Relaxed structures: Pt(111) on Li2CO3(001) (zabuyelite structure)

The metal film is strained to fit the substrate, and the learned potential PET-MAD placed it. DFT then relaxed the substrate's upper half and the film's two nearest planes, with the rest of the film rigid.

The strained film alone (52 Pt atoms), relaxed in r2SCAN+rVV10:
52
Lattice="9.6758 0 0 4.5889 8.5185 0 0 0 29.6547" pbc="T T F"
Pt 2.382 0.32 17.099
Pt 4.969 0.974 17.101
Pt 7.555 1.627 17.099
Pt 10.14 2.287 17.098
Pt 3.05 2.94 17.1
Pt 5.636 3.596 17.1
Pt 8.223 4.248 17.101
Pt 10.809 4.907 17.098
Pt 3.719 5.56 17.099
Pt 6.305 6.217 17.101
Pt 8.89 6.87 17.099
Pt 11.476 7.526 17.098
Pt 14.062 8.182 17.099
Pt 3.755 0.349 19.486
Pt 6.341 1.005 19.486
Pt 8.927 1.661 19.486
Pt 1.837 2.316 19.486
Pt 4.423 2.97 19.486
Pt 7.008 3.627 19.487
Pt 9.594 4.282 19.486
Pt 12.18 4.936 19.486
Pt 5.09 5.592 19.485
Pt 7.677 6.248 19.487
Pt 10.262 6.903 19.486
Pt 12.848 7.558 19.486
Pt 5.758 8.213 19.486
Pt 5.128 0.389 21.843
Pt 7.713 1.045 21.843
Pt 10.299 1.7 21.843
Pt 3.209 2.355 21.843
Pt 5.795 3.01 21.843
Pt 8.381 3.666 21.843
Pt 10.967 4.321 21.843
Pt 3.877 4.976 21.843
Pt 6.463 5.632 21.843
Pt 9.049 6.287 21.843
Pt 11.635 6.942 21.843
Pt 4.545 7.597 21.843
Pt 7.131 8.253 21.843
Pt 9.215 0.608 24.109
Pt 2.125 1.263 24.109
Pt 4.711 1.918 24.109
Pt 7.297 2.574 24.109
Pt 9.882 3.229 24.109
Pt 2.793 3.884 24.109
Pt 5.378 4.539 24.109
Pt 7.964 5.195 24.109
Pt 10.55 5.85 24.109
Pt 13.136 6.505 24.109
Pt 6.046 7.16 24.109
Pt 8.632 7.816 24.109
Pt 11.218 8.471 24.109

The substrate's slab alone (16 C, 32 Li and 48 O atoms), relaxed in r2SCAN+rVV10:
96
Lattice="9.6758 0 0 4.5889 8.5185 0 0 0 29.6547" pbc="T T F"
Li 3.178 2.327 5.521
Li 8.016 2.327 5.521
O 2.502 4.049 5.5
O 7.34 4.049 5.5
Li 5.473 6.586 5.521
Li 10.31 6.586 5.521
O 4.796 8.308 5.5
O 9.634 8.308 5.5
C 0.791 0.899 5.733
C 5.629 0.899 5.733
O 4.988 2.003 5.687
O 9.826 2.003 5.687
C 3.085 5.158 5.733
C 7.923 5.158 5.733
O 7.283 6.263 5.687
O 12.121 6.263 5.687
O 2.057 0.909 6.04
O 6.895 0.909 6.04
O 4.351 5.168 6.04
O 9.19 5.168 6.04
Li 5.601 3.711 6.153
Li 10.439 3.711 6.153
Li 7.896 7.97 6.153
Li 12.734 7.97 6.153
Li 2.318 1.071 8.017
Li 7.156 1.071 8.017
Li 4.613 5.33 8.017
Li 9.451 5.33 8.017
O 5.884 3.892 8.146
O 10.722 3.892 8.146
O 8.179 8.151 8.146
O 13.017 8.151 8.146
O 2.955 2.788 8.451
O 7.793 2.788 8.451
C 2.296 3.88 8.468
C 7.134 3.88 8.468
O 5.249 7.048 8.451
O 10.087 7.048 8.451
C 4.591 8.139 8.468
C 9.429 8.139 8.468
O 0.584 0.723 8.811
O 5.422 0.723 8.811
O 2.879 4.982 8.811
O 7.717 4.982 8.811
Li 4.756 2.534 8.936
Li 9.594 2.534 8.936
Li 7.05 6.793 8.936
Li 11.888 6.793 8.936
Li 0.983 0.893 10.752
Li 5.821 0.893 10.752
Li 3.278 5.152 10.752
Li 8.116 5.152 10.752
O 5.154 2.704 10.878
O 9.992 2.704 10.878
O 7.449 6.963 10.878
O 12.287 6.963 10.878
O 2.785 0.639 11.237
O 7.623 0.639 11.237
C 5.738 3.807 11.22
C 10.575 3.807 11.22
O 5.079 4.898 11.237
O 9.917 4.898 11.237
C 8.032 8.066 11.22
C 12.87 8.066 11.22
O 2.149 3.794 11.544
O 6.987 3.794 11.544
O 4.444 8.053 11.544
O 9.282 8.053 11.544
Li 3.422 2.356 11.673
Li 8.26 2.356 11.673
Li 5.717 6.615 11.673
Li 10.555 6.615 11.673
Li 2.436 3.979 13.531
Li 7.273 3.979 13.531
Li 4.73 8.238 13.531
Li 9.568 8.238 13.531
O 3.689 2.522 13.643
O 8.527 2.522 13.643
O 5.983 6.782 13.643
O 10.821 6.782 13.643
O 5.595 1.427 13.995
O 10.433 1.427 13.995
C 4.954 2.532 13.953
C 9.791 2.532 13.953
O 7.89 5.686 13.995
O 12.728 5.686 13.995
C 7.248 6.791 13.953
C 12.086 6.791 13.953
Li 2.567 1.105 14.166
Li 7.404 1.105 14.166
O 5.537 3.641 14.193
O 10.375 3.641 14.193
Li 4.861 5.364 14.166
Li 9.699 5.364 14.166
O 7.831 7.9 14.193
O 12.669 7.9 14.193

The strained film alone (52 Pt atoms), relaxed in r2SCAN+rVV10:
52
Lattice="9.6758 0 0 4.5889 8.5185 0 0 0 29.6547" pbc="T T F"
Pt 2.343 0.587 16.333
Pt 4.929 1.243 16.333
Pt 7.515 1.898 16.333
Pt 10.101 2.553 16.333
Pt 3.01 3.208 16.333
Pt 5.596 3.864 16.333
Pt 8.182 4.519 16.333
Pt 10.768 5.174 16.333
Pt 3.678 5.829 16.333
Pt 6.264 6.485 16.333
Pt 8.85 7.14 16.333
Pt 11.436 7.795 16.333
Pt 14.022 8.45 16.333
Pt 3.846 0.165 18.684
Pt 6.432 0.821 18.684
Pt 9.018 1.476 18.684
Pt 1.928 2.131 18.684
Pt 4.514 2.787 18.684
Pt 7.1 3.442 18.684
Pt 9.686 4.097 18.684
Pt 2.596 4.752 18.684
Pt 5.182 5.408 18.684
Pt 7.768 6.063 18.684
Pt 10.353 6.718 18.684
Pt 12.939 7.373 18.684
Pt 5.849 8.029 18.684
Pt 7.934 0.403 21.011
Pt 0.844 1.059 21.011
Pt 3.43 1.714 21.011
Pt 6.016 2.369 21.011
Pt 8.602 3.025 21.011
Pt 11.188 3.68 21.011
Pt 4.098 4.335 21.011
Pt 6.684 4.99 21.011
Pt 9.27 5.646 21.011
Pt 11.855 6.301 21.011
Pt 4.766 6.956 21.011
Pt 7.351 7.611 21.011
Pt 9.937 8.267 21.011
Pt 2.346 0.622 23.277
Pt 4.932 1.277 23.277
Pt 7.517 1.932 23.277
Pt 10.103 2.588 23.277
Pt 3.013 3.243 23.277
Pt 5.599 3.898 23.277
Pt 8.185 4.553 23.277
Pt 10.771 5.209 23.277
Pt 3.681 5.864 23.277
Pt 6.267 6.519 23.277
Pt 8.853 7.175 23.277
Pt 11.439 7.83 23.277
Pt 14.025 8.485 23.277
